Relaxed structures from a DFT study of interstitial H in amorphous InGaZnO4

They can include metastable forms and reference structures, such as a clean host or a free molecule. Learned potentials proposed many of the starting structures, and made any amorphous part.

A periodic cell (Ga24HIn24O96Zn24, charge +1), relaxed in HSE06:
169
Lattice="12.9211 0 0 0 12.9211 0 0 0 12.9211" pbc="T T T"
O 10.739 6.878 0.014
O 3.623 12.307 0.058
Zn 11.893 5.248 0.16
Ga 8.912 6.856 0.236
O 9.079 11.491 0.249
O 8.352 3.677 0.27
In 3.73 4.719 0.476
O 2.887 6.771 0.488
Ga 9.977 0.092 0.616
O 5.977 7.884 0.681
Ga 4.146 8.183 0.84
O 1.262 11.277 0.866
O 11.479 9.78 0.994
O 5.819 4.881 1.11
O 6.461 1.514 1.174
O 3.473 2.454 1.317
In 12.285 7.933 1.313
In 7.42 9.82 1.303
O 0.545 2.612 1.431
O 9.601 1.636 1.522
Ga 12.513 11.151 1.527
Ga 7.941 2.475 1.622
O 12.916 5.963 1.592
O 11.486 12.703 1.627
O 3.669 9.687 1.725
O 8.191 6.425 1.916
In 11.491 2.635 2.019
Ga 6.259 6.467 2.023
In 2.952 11.569 2.029
Ga 2.024 3.173 2.306
Zn 1.71 6.529 2.34
Zn 4.895 1.486 2.37
O 2.851 4.853 2.391
O 4.539 7.269 2.637
O 0.957 8.469 2.633
O 10.843 4.435 2.78
O 6.089 10.072 2.866
O 8.76 10.032 2.966
Zn 9.123 5.151 3.063
O 3.757 0.104 3.156
O 8.171 3.189 3.3
O 11.041 7.662 3.294
O 12.539 10.995 3.387
Zn 12.29 5.312 3.65
In 4.18 9.172 3.698
O 4.951 2.784 3.779
In 11.253 12.613 3.847
O 11.561 1.777 3.947
O 6.258 5.862 3.933
H 11.8 7.844 3.865
Ga 9.755 8.85 3.93
Zn 3.961 5.948 3.965
Ga 0.852 9.745 3.958
O 2.506 10.63 4.023
O 9.127 0.265 4.073
O 1.876 2.75 4.075
O 1.021 6.076 4.205
Ga 7.17 9.764 4.294
Zn 9.595 2.174 4.383
In 6.557 3.847 4.409
O 8.115 8.184 4.58
Ga 3.51 2.998 4.909
O 8.709 5.326 5.018
In 2.936 12.707 5.028
O 3.307 7.67 5.105
O 0.924 0.23 5.159
Ga 7.453 6.649 5.192
In 0.223 2.401 5.346
O 5.476 9.444 5.338
Ga 7.852 12.739 5.262
O 3.88 4.718 5.447
O 10.546 9.523 5.425
O 6.101 0.163 5.518
O 12.033 4.295 5.463
Ga 1.53 7.256 5.455
O 0.449 8.765 5.546
O 7.757 10.887 5.663
O 11.26 12.353 5.889
O 3.576 1.579 6.087
O 9.545 2.728 6.212
O 6.414 3.427 6.372
In 10.137 4.723 6.5
Zn 4.71 7.99 6.567
In 9.776 11.109 6.553
In 5.605 11.187 6.669
O 3.56 11.612 6.657
Ga 12.892 12.626 6.664
O 6.537 6.89 6.771
O 1.626 3.569 6.94
In 11.716 8.562 6.944
In 5.671 1.599 7.021
Zn 0.109 4.888 7.041
O 10.534 6.855 7.03
O 8.634 12.87 6.994
O 1.289 6.461 7.152
O 0.04 1.457 7.265
In 3.043 5.102 7.287
Zn 6.696 5.004 7.444
Ga 9.084 1.649 7.571
O 0.451 11.194 7.667
Zn 2.367 1.951 7.768
Zn 2.287 10.78 7.764
O 3.932 6.856 7.959
O 8.617 5.109 8.093
O 5.53 9.61 8.056
O 10.703 10.127 8.093
O 11.558 4.316 8.2
O 5.781 12.629 8.249
Zn 6.719 8.133 8.391
Ga 9.427 6.738 8.539
O 7.554 1.99 8.578
O 4.361 2.067 8.558
Zn 12.047 2.389 8.635
Zn 1.726 7.712 8.713
O 2.791 9.303 8.826
O 10.341 1.466 8.871
O 12.751 8.393 8.924
O 8.486 8.263 8.976
O 2.148 0.518 9.123
O 5.971 4.91 9.184
Zn 7.355 0.13 9.301
O 3.12 4.423 9.293
In 12.398 10.447 9.46
In 4.193 0.184 9.568
Zn 7.976 3.76 9.592
Ga 4.437 9.545 9.586
Zn 9.422 9.836 9.554
In 4.462 6.278 9.911
O 8.934 11.831 9.942
Ga 11.284 4.658 10.039
O 10.476 6.384 9.959
O 11.968 12.504 9.986
In 4.857 3.37 10.107
Ga 10.284 0.227 10.191
O 5.53 8.102 10.218
Ga 0.825 0.026 10.31
O 12.793 3.167 10.279
O 2.289 6.686 10.404
In 1.468 4.613 10.527
O 4.159 11.174 10.464
O 9.73 3.753 10.551
O 1.139 11.129 10.558
O 10.889 9.56 10.84
In 11.812 7.614 10.897
O 4.39 1.588 11.238
O 6.75 3.213 11.195
O 12.593 5.571 11.16
O 6.576 12.904 11.15
O 4.801 5.027 11.61
Zn 7.911 11.596 11.656
Zn 6.746 8.125 11.797
O 1.013 0.905 11.892
O 9.935 1.022 11.856
O 7.665 6.239 11.925
Ga 2.041 7.596 11.975
O 3.341 8.935 12.036
In 2.394 10.758 12.063
Zn 5.237 11.656 12.084
Zn 6.249 1.578 12.165
Ga 9.713 2.921 12.156
O 2.176 3.664 12.217
Zn 0.19 2.639 12.273
O 0.373 8.209 12.26
Ga 6.755 4.702 12.378
O 6.57 10.337 12.367
In 2.844 1.463 12.576
Zn 10.119 9.849 12.616
O 11.351 3.374 12.907
O 8.568 8.667 12.855

A periodic cell (Ga24HIn24O96Zn24, charge -1), relaxed in r2SCAN:
169
Lattice="12.9211 0 0 0 12.9211 0 0 0 12.9211" pbc="T T T"
Zn 11.949 5.256 0.025
O 8.606 8.708 0.114
O 3.579 12.334 0.092
Ga 8.872 6.862 0.179
O 9.047 11.501 0.154
O 8.37 3.656 0.274
Ga 9.999 0.085 0.534
In 3.742 4.713 0.464
O 2.85 6.754 0.483
O 5.864 7.673 0.472
Ga 4.132 8.181 0.78
O 1.251 11.175 0.864
O 6.476 1.439 1.135
O 5.834 4.786 1.089
O 11.411 9.698 1.057
O 3.494 2.466 1.326
O 0.566 2.571 1.429
In 7.695 10.1 1.449
O 9.645 1.605 1.491
O 0.003 5.869 1.544
In 12.127 7.816 1.456
Ga 12.506 11.046 1.52
Ga 7.958 2.421 1.6
O 11.471 12.597 1.573
O 3.782 9.703 1.711
O 8.146 6.44 1.848
Ga 6.235 6.442 1.917
In 11.499 2.672 2.012
In 2.932 11.53 2.038
Zn 4.923 1.472 2.346
Ga 2.031 3.188 2.309
Zn 1.72 6.528 2.303
O 2.871 4.857 2.398
O 4.54 7.275 2.593
O 0.941 8.437 2.591
O 10.834 4.395 2.893
O 6.236 10.022 2.93
Zn 9.44 5.673 3.048
O 3.779 0.089 3.139
O 10.793 7.308 3.159
O 8.957 10.098 3.152
O 8.124 2.9 3.328
O 12.575 10.95 3.385
Zn 12.272 5.428 3.644
In 4.271 9.143 3.696
O 4.982 2.762 3.755
O 6.218 5.813 3.814
In 11.2 12.518 3.787
O 11.571 1.7 3.905
Ga 9.9 8.696 3.933
O 9.119 0.162 4.037
Zn 4.03 5.945 3.955
Ga 0.871 9.678 3.954
O 2.539 10.582 4.015
O 1.903 2.727 4.073
O 1.061 6.067 4.184
Zn 9.606 2.101 4.31
In 6.644 3.824 4.344
Ga 7.279 9.704 4.383
O 8.202 8.121 4.617
Ga 3.555 2.974 4.888
O 8.687 5.273 4.887
In 2.979 12.677 5.025
Ga 7.4 6.588 5.079
O 3.4 7.628 5.125
O 0.965 0.203 5.157
In 0.222 2.363 5.308
Ga 7.881 12.697 5.285
O 3.884 4.699 5.432
Ga 1.613 7.235 5.434
O 5.545 9.407 5.372
O 10.658 9.452 5.427
O 6.114 0.087 5.503
O 12.079 4.281 5.455
O 0.593 8.78 5.599
O 7.8 10.837 5.772
O 11.267 12.308 5.852
O 3.607 1.56 6.082
O 9.579 2.679 6.137
O 6.43 3.382 6.319
In 10.149 4.671 6.35
In 9.818 11.043 6.549
O 6.445 6.723 6.602
Ga 12.888 12.617 6.636
Zn 4.864 7.934 6.656
In 5.626 11.129 6.697
O 3.574 11.58 6.676
O 10.564 6.799 6.89
In 11.811 8.5 6.921
In 5.706 1.563 7
O 1.634 3.544 6.976
Zn 0.128 4.876 7.033
O 8.693 12.879 6.992
O 1.291 6.442 7.134
O 12.897 1.449 7.226
In 3.072 5.089 7.276
Zn 6.653 4.973 7.377
Ga 9.103 1.675 7.549
O 0.41 11.13 7.592
Zn 2.26 10.766 7.733
Zn 2.413 1.947 7.784
O 8.65 5.031 7.97
O 3.885 6.87 8.007
O 5.472 9.539 8.098
O 10.621 10.007 8.14
O 11.571 4.345 8.217
Ga 9.297 6.744 8.249
H 8.246 7.966 8.197
O 5.828 12.586 8.246
O 7.54 1.993 8.535
O 4.399 2.026 8.556
Zn 12.118 2.444 8.655
Zn 1.756 7.653 8.704
O 10.34 1.673 8.881
O 12.761 8.37 8.911
O 2.689 9.321 8.871
Zn 6.894 8.607 8.988
O 2.192 0.477 9.069
O 6.043 4.856 9.17
Zn 7.403 0.139 9.292
O 3.173 4.409 9.282
In 12.423 10.475 9.43
In 4.246 0.137 9.587
Zn 7.88 3.769 9.551
Ga 4.326 9.51 9.642
Zn 9.464 10.043 9.67
O 10.259 6.636 9.798
O 11.995 12.597 9.838
Ga 10.97 4.897 9.872
In 4.497 6.257 9.926
O 9.008 12.046 9.904
Ga 10.341 0.371 10.143
In 4.867 3.332 10.115
O 0.257 2.783 10.228
Ga 0.824 0.159 10.275
O 5.416 8.115 10.323
O 2.22 6.621 10.413
O 7.806 9.551 10.383
O 9.624 3.86 10.547
In 1.437 4.53 10.45
O 4.152 11.149 10.533
O 1.121 11.215 10.513
O 12.429 5.468 10.935
In 11.771 7.635 10.86
O 10.992 9.642 10.87
O 6.534 12.814 11.105
O 6.762 3.151 11.2
O 4.387 1.56 11.251
Zn 7.801 11.322 11.47
O 4.821 4.987 11.589
O 10.036 1.101 11.834
O 7.712 6.189 11.845
Zn 6.809 8.461 11.876
O 1.012 0.782 11.989
Ga 1.971 7.56 11.979
O 3.238 8.932 12.012
In 2.362 10.803 12.023
Zn 6.278 1.498 12.136
Ga 9.733 2.972 12.137
O 2.159 3.682 12.22
Zn 5.211 11.692 12.207
Zn 0.213 2.572 12.267
O 0.283 8.085 12.298
Ga 6.786 4.685 12.36
In 2.834 1.469 12.598
Zn 10.137 9.834 12.595
O 6.476 10.416 12.702
O 10.711 6.827 12.829
O 11.396 3.387 12.861

A periodic cell (Ga24HIn24O96Zn24, charge -1), relaxed in HSE06:
169
Lattice="12.9211 0 0 0 12.9211 0 0 0 12.9211" pbc="T T T"
Zn 11.931 5.273 0.025
O 8.595 8.716 0.132
O 3.574 12.319 0.086
Ga 8.859 6.871 0.181
O 9.055 11.504 0.161
O 8.359 3.623 0.262
Ga 10.008 0.086 0.538
In 3.732 4.724 0.452
O 2.852 6.759 0.487
O 5.851 7.669 0.471
Ga 4.128 8.179 0.794
O 1.259 11.188 0.876
O 11.436 9.7 1.039
O 6.476 1.438 1.138
O 5.815 4.793 1.067
O 3.474 2.436 1.324
O 0.553 2.578 1.429
O 9.652 1.601 1.499
O 12.905 5.886 1.545
In 12.119 7.822 1.46
In 7.695 10.111 1.457
Ga 12.514 11.047 1.529
Ga 7.963 2.407 1.603
O 11.471 12.588 1.576
O 3.785 9.691 1.736
O 8.137 6.425 1.84
Ga 6.232 6.433 1.911
In 11.498 2.682 2.011
In 2.941 11.515 2.04
Zn 4.912 1.464 2.347
Ga 2.028 3.175 2.301
Zn 1.704 6.518 2.3
O 2.86 4.844 2.374
O 4.559 7.274 2.609
O 0.919 8.44 2.597
O 10.839 4.395 2.886
O 6.244 10.036 2.932
Zn 9.444 5.674 3.049
O 3.78 0.063 3.144
O 10.781 7.32 3.149
O 8.952 10.093 3.151
O 8.111 2.9 3.329
O 12.57 10.956 3.388
Zn 12.271 5.436 3.646
In 4.275 9.143 3.706
O 4.957 2.758 3.757
O 6.228 5.778 3.809
In 11.202 12.533 3.776
O 11.576 1.702 3.897
Ga 9.882 8.691 3.934
O 9.129 0.165 4.049
Zn 4.04 5.942 3.966
Ga 0.863 9.68 3.954
O 2.531 10.572 4.009
O 1.89 2.734 4.071
O 1.062 6.08 4.187
Zn 9.604 2.107 4.316
In 6.622 3.797 4.339
Ga 7.275 9.707 4.384
O 8.178 8.114 4.586
Ga 3.537 2.975 4.894
O 8.716 5.286 4.894
In 2.976 12.684 5.02
Ga 7.406 6.572 5.064
O 3.4 7.635 5.124
O 0.979 0.216 5.168
In 0.215 2.365 5.301
Ga 7.9 12.69 5.298
O 3.863 4.696 5.442
Ga 1.615 7.242 5.437
O 5.543 9.425 5.369
O 10.636 9.42 5.44
O 6.141 0.091 5.532
O 12.075 4.278 5.455
O 0.584 8.779 5.602
O 7.813 10.835 5.77
O 11.285 12.266 5.823
O 3.614 1.559 6.081
O 9.578 2.68 6.146
O 6.421 3.377 6.31
In 10.151 4.666 6.358
In 9.832 11.031 6.535
O 6.453 6.714 6.581
O 3.576 11.57 6.643
Ga 12.883 12.627 6.627
Zn 4.877 7.926 6.654
In 5.621 11.14 6.693
O 10.575 6.792 6.907
In 11.8 8.492 6.924
In 5.711 1.567 7.005
O 1.638 3.541 6.981
Zn 0.131 4.87 7.025
O 8.73 12.865 6.988
O 1.3 6.44 7.132
O 12.852 1.458 7.198
In 3.063 5.09 7.284
Zn 6.659 4.971 7.375
Ga 9.124 1.66 7.553
O 0.417 11.165 7.61
Zn 2.255 10.744 7.684
Zn 2.443 1.959 7.791
O 8.653 5.029 7.971
O 3.903 6.849 8.007
O 5.49 9.551 8.088
O 10.622 10.015 8.133
O 11.573 4.352 8.216
H 8.254 7.952 8.203
O 5.814 12.589 8.25
Ga 9.308 6.731 8.26
O 7.557 1.98 8.524
O 4.415 2.028 8.561
Zn 12.126 2.451 8.655
Zn 1.747 7.653 8.713
O 2.704 9.314 8.831
O 10.352 1.663 8.889
O 12.755 8.381 8.902
Zn 6.898 8.622 9.007
O 2.199 0.493 9.085
O 6.033 4.851 9.164
Zn 7.394 0.139 9.297
O 3.16 4.405 9.282
In 12.423 10.472 9.423
In 4.245 0.146 9.59
Zn 7.886 3.76 9.552
Ga 4.33 9.523 9.61
Zn 9.473 10.067 9.675
O 10.274 6.628 9.801
Ga 10.989 4.892 9.878
In 4.507 6.26 9.92
O 9.011 12.061 9.916
O 12.002 12.586 9.855
In 4.858 3.343 10.114
Ga 10.353 0.37 10.153
O 0.238 2.839 10.235
Ga 0.836 0.125 10.275
O 5.398 8.128 10.314
O 2.226 6.628 10.418
O 7.812 9.565 10.392
O 9.639 3.856 10.547
In 1.445 4.542 10.469
O 1.116 11.192 10.525
O 4.144 11.15 10.513
O 12.434 5.483 10.941
In 11.765 7.637 10.864
O 10.995 9.638 10.866
O 6.531 12.818 11.112
O 4.382 1.564 11.244
O 6.746 3.162 11.193
Zn 7.805 11.335 11.486
O 4.803 4.992 11.575
O 10.051 1.101 11.843
O 7.714 6.18 11.852
Zn 6.791 8.493 11.891
O 1.029 0.795 11.965
Ga 1.972 7.564 11.985
O 3.219 8.945 12.045
In 2.354 10.804 12.034
Zn 6.277 1.509 12.136
Ga 9.74 2.973 12.138
O 2.168 3.686 12.224
Zn 5.205 11.682 12.184
Zn 0.212 2.576 12.261
O 0.28 8.065 12.289
Ga 6.784 4.684 12.357
In 2.841 1.461 12.588
Zn 10.137 9.827 12.602
O 6.48 10.428 12.718
O 10.696 6.843 12.831
O 11.392 3.396 12.868

A periodic cell (Ga24HIn24O96Zn24, charge -1), relaxed in r2SCAN:
169
Lattice="12.9211 0 0 0 12.9211 0 0 0 12.9211" pbc="T T T"
O 8.592 8.71 0.116
O 3.572 12.327 0.095
Ga 8.86 6.864 0.163
O 9.03 11.509 0.161
O 8.361 3.657 0.275
O 5.843 7.669 0.448
Ga 9.969 0.101 0.528
In 3.716 4.722 0.462
O 2.841 6.758 0.479
Ga 4.117 8.196 0.774
O 1.237 11.159 0.83
O 11.4 9.697 1.034
O 5.817 4.787 1.076
O 6.454 1.46 1.152
O 3.478 2.489 1.333
In 12.121 7.814 1.422
O 9.621 1.604 1.516
O 0.546 2.563 1.468
O 12.918 5.872 1.514
In 7.705 10.107 1.463
Ga 12.494 11.049 1.497
Ga 7.943 2.438 1.612
O 11.451 12.601 1.551
O 3.797 9.702 1.741
O 8.138 6.449 1.839
Ga 6.224 6.447 1.894
In 11.472 2.674 2.014
In 2.907 11.513 2.027
Ga 2.012 3.201 2.324
Zn 1.7 6.532 2.299
Zn 4.889 1.446 2.352
O 2.854 4.867 2.401
O 4.544 7.265 2.594
O 0.933 8.437 2.572
O 10.828 4.418 2.852
O 6.257 9.977 2.941
Zn 9.427 5.678 3.047
O 3.735 0.078 3.145
O 10.792 7.33 3.144
O 8.989 10.148 3.163
O 8.117 2.975 3.327
O 12.541 10.944 3.363
Zn 12.244 5.437 3.647
In 4.258 9.126 3.708
In 11.119 12.508 3.738
O 4.923 2.745 3.752
O 6.234 5.789 3.785
O 11.525 1.695 3.905
Ga 9.916 8.735 3.894
Ga 0.855 9.686 3.928
O 9.058 0.198 4.023
Zn 4.017 5.946 3.96
O 2.522 10.579 4.014
O 1.856 2.753 4.087
O 1.032 6.066 4.185
Zn 9.571 2.128 4.325
In 6.571 3.801 4.333
Ga 7.258 9.688 4.417
O 8.221 8.126 4.631
Ga 3.507 2.966 4.9
O 8.769 5.363 4.927
Ga 7.387 6.581 5.047
O 3.383 7.612 5.119
In 2.971 12.627 5.057
O 0.966 0.203 5.166
In 0.17 2.354 5.299
Ga 7.841 12.696 5.279
O 3.876 4.688 5.438
Ga 1.593 7.242 5.427
O 5.521 9.408 5.381
O 6.074 0.069 5.507
O 12.006 4.313 5.466
O 10.598 9.37 5.497
O 0.571 8.785 5.562
O 7.779 10.841 5.775
O 11.241 12.225 5.782
O 3.602 1.55 6.08
O 9.537 2.695 6.153
H 9.924 7.419 6.209
O 6.445 3.365 6.312
In 10.092 4.676 6.454
O 6.388 6.674 6.536
In 9.771 11.038 6.557
Ga 12.842 12.589 6.594
Zn 4.874 7.945 6.69
In 5.587 11.112 6.736
O 3.538 11.585 6.756
In 5.698 1.553 7.001
O 1.61 3.528 6.96
Zn 0.133 4.881 6.987
O 10.382 7 6.959
In 11.924 8.709 7.011
O 8.676 12.888 6.974
O 1.269 6.463 7.136
O 12.754 1.427 7.171
In 3.049 5.104 7.273
Zn 6.64 4.965 7.375
Ga 9.064 1.675 7.553
O 0.341 11.109 7.587
Zn 2.452 1.957 7.759
O 8.632 5.063 8.04
O 3.851 6.887 8.017
O 5.601 9.494 8.104
Zn 2.219 11.041 8.055
O 11.562 4.371 8.197
O 10.626 10.098 8.174
O 5.829 12.59 8.255
O 7.505 1.99 8.54
Ga 8.888 6.901 8.496
O 4.396 2.03 8.558
Zn 12.071 2.455 8.617
Zn 1.824 7.716 8.702
O 10.292 1.715 8.894
Zn 7.062 8.445 8.945
O 12.807 8.444 8.948
O 2.76 9.385 8.874
O 2.195 0.426 8.968
O 5.99 4.859 9.154
Zn 7.393 0.135 9.309
O 3.123 4.383 9.262
In 12.391 10.581 9.508
In 4.259 0.148 9.599
Zn 7.852 3.763 9.552
Ga 4.428 9.524 9.598
O 10.292 6.68 9.721
Zn 9.408 10.021 9.656
Ga 10.897 4.941 9.825
In 4.484 6.282 9.94
O 9 12.065 9.9
O 11.982 12.673 9.903
O 0.35 2.546 10.146
In 4.839 3.344 10.114
Ga 0.797 0.407 10.233
Ga 10.306 0.404 10.15
O 5.425 8.111 10.334
In 1.403 4.482 10.425
O 2.214 6.619 10.407
O 7.74 9.624 10.396
O 1.186 11.351 10.394
O 9.599 3.884 10.548
O 4.185 11.155 10.524
In 11.764 7.647 10.828
O 12.416 5.385 10.886
O 10.966 9.658 10.864
O 6.519 12.836 11.123
O 6.741 3.161 11.197
O 4.364 1.573 11.252
Zn 7.782 11.336 11.478
O 4.779 4.977 11.583
O 9.979 1.123 11.841
O 7.717 6.169 11.83
Zn 6.776 8.512 11.862
O 1.029 0.767 12.03
Ga 1.967 7.567 11.967
In 2.338 10.847 11.954
Zn 6.268 1.515 12.149
Ga 9.724 2.994 12.132
O 3.194 8.966 12.055
O 2.094 3.674 12.22
Zn 5.205 11.69 12.216
Zn 0.241 2.558 12.33
O 0.264 8.066 12.269
Ga 6.778 4.685 12.36
In 2.846 1.447 12.63
Zn 10.111 9.843 12.584
O 6.463 10.431 12.745
O 11.407 3.368 12.843
O 10.7 6.816 12.795
Zn 11.947 5.25 12.918

A periodic cell (Ga24HIn24O96Zn24, charge -1), relaxed in HSE06:
169
Lattice="12.9211 0 0 0 12.9211 0 0 0 12.9211" pbc="T T T"
Zn 11.915 5.282 0.004
O 8.575 8.728 0.125
O 3.559 12.327 0.088
Ga 8.84 6.884 0.169
O 9.04 11.517 0.169
O 8.345 3.621 0.257
In 3.711 4.733 0.45
Ga 9.986 0.102 0.538
O 2.841 6.762 0.492
O 5.842 7.673 0.456
Ga 4.121 8.185 0.794
O 1.247 11.182 0.862
O 11.423 9.709 1.027
O 5.8 4.795 1.056
O 6.459 1.457 1.152
O 3.457 2.452 1.322
O 0.539 2.581 1.432
In 12.116 7.831 1.438
O 9.635 1.606 1.519
O 12.893 5.895 1.524
In 7.683 10.115 1.463
Ga 12.501 11.056 1.518
Ga 7.951 2.423 1.612
O 11.456 12.599 1.57
O 8.134 6.439 1.838
O 3.78 9.685 1.76
Ga 6.227 6.436 1.892
In 11.484 2.686 2.004
In 2.924 11.506 2.036
Zn 4.881 1.45 2.34
Ga 2.009 3.185 2.304
Zn 1.681 6.518 2.3
O 2.845 4.852 2.38
O 4.569 7.263 2.612
O 0.91 8.441 2.593
O 10.83 4.406 2.86
O 6.246 9.996 2.941
Zn 9.437 5.68 3.049
O 3.755 0.056 3.144
O 10.783 7.341 3.14
O 8.957 10.123 3.152
O 8.097 2.957 3.33
O 12.543 10.955 3.379
Zn 12.238 5.441 3.658
In 4.262 9.13 3.718
O 4.891 2.743 3.75
O 6.25 5.751 3.783
In 11.162 12.542 3.756
O 11.548 1.712 3.899
Ga 9.891 8.727 3.894
Ga 0.852 9.692 3.94
O 9.098 0.196 4.043
Zn 4.023 5.944 3.965
O 2.517 10.578 4.014
O 1.844 2.749 4.073
O 1.03 6.079 4.192
Zn 9.581 2.14 4.321
In 6.544 3.768 4.324
Ga 7.258 9.69 4.405
O 8.201 8.118 4.62
Ga 3.483 2.971 4.906
O 8.807 5.381 4.939
Ga 7.397 6.559 5.037
In 2.969 12.664 5.032
O 3.38 7.626 5.115
O 0.976 0.221 5.19
In 0.172 2.371 5.303
Ga 7.875 12.697 5.288
O 3.853 4.689 5.441
Ga 1.596 7.247 5.431
O 5.529 9.418 5.376
O 6.116 0.082 5.536
O 12.006 4.309 5.473
O 10.592 9.359 5.486
O 0.577 8.795 5.591
O 7.799 10.841 5.761
O 11.273 12.213 5.789
O 3.598 1.554 6.083
O 9.534 2.685 6.16
H 9.903 7.374 6.201
O 6.425 3.36 6.299
In 10.092 4.656 6.468
O 6.395 6.661 6.518
In 9.795 11.03 6.537
Ga 12.851 12.619 6.618
Zn 4.894 7.936 6.684
In 5.619 11.123 6.722
O 3.572 11.567 6.669
O 10.382 6.991 6.95
In 5.698 1.558 7.01
O 1.621 3.533 6.951
Zn 0.135 4.872 6.995
In 11.883 8.657 6.998
O 8.716 12.865 6.976
O 1.282 6.454 7.131
O 12.752 1.456 7.175
In 3.052 5.101 7.28
Zn 6.643 4.957 7.37
Ga 9.094 1.651 7.559
O 0.377 11.144 7.605
Zn 2.449 1.976 7.789
Zn 2.239 10.802 7.759
O 8.626 5.057 8.034
O 3.872 6.865 8.012
O 5.597 9.514 8.093
O 11.549 4.392 8.19
O 10.63 10.087 8.155
O 5.801 12.59 8.259
O 7.527 1.973 8.525
Ga 8.882 6.883 8.514
O 4.401 2.029 8.561
Zn 12.095 2.469 8.651
Zn 1.805 7.68 8.713
O 2.766 9.342 8.834
O 10.318 1.695 8.898
O 12.791 8.432 8.918
Zn 7.057 8.465 8.954
O 2.182 0.492 9.055
O 5.984 4.845 9.146
Zn 7.376 0.133 9.315
O 3.119 4.395 9.263
Zn 7.86 3.75 9.55
In 12.396 10.528 9.48
In 4.229 0.149 9.591
Ga 4.422 9.536 9.578
O 10.293 6.676 9.72
Zn 9.417 10.046 9.661
Ga 10.926 4.945 9.838
In 4.51 6.281 9.925
O 9.004 12.079 9.909
O 11.99 12.632 9.873
In 4.823 3.351 10.114
Ga 10.328 0.393 10.156
O 0.263 2.789 10.203
Ga 0.822 0.2 10.272
O 5.406 8.126 10.325
O 2.222 6.632 10.421
O 7.741 9.643 10.395
O 9.618 3.879 10.542
In 1.417 4.548 10.456
O 1.126 11.249 10.506
O 4.161 11.154 10.508
O 12.406 5.47 10.91
In 11.743 7.646 10.853
O 10.964 9.648 10.86
O 6.524 12.842 11.132
O 4.358 1.57 11.243
O 6.723 3.169 11.186
Zn 7.789 11.348 11.493
O 4.777 4.991 11.57
O 10.026 1.12 11.848
O 7.721 6.159 11.841
Zn 6.752 8.548 11.867
O 1.014 0.808 11.982
Ga 1.964 7.569 11.986
In 2.354 10.817 12.01
Zn 6.261 1.529 12.147
Ga 9.73 2.993 12.127
O 3.197 8.955 12.078
O 2.135 3.699 12.219
Zn 5.197 11.705 12.186
Zn 0.208 2.594 12.262
O 0.264 8.068 12.271
Ga 6.772 4.684 12.352
In 2.826 1.465 12.597
Zn 10.114 9.841 12.597
O 10.68 6.854 12.812
O 6.454 10.453 12.753
O 11.384 3.401 12.858
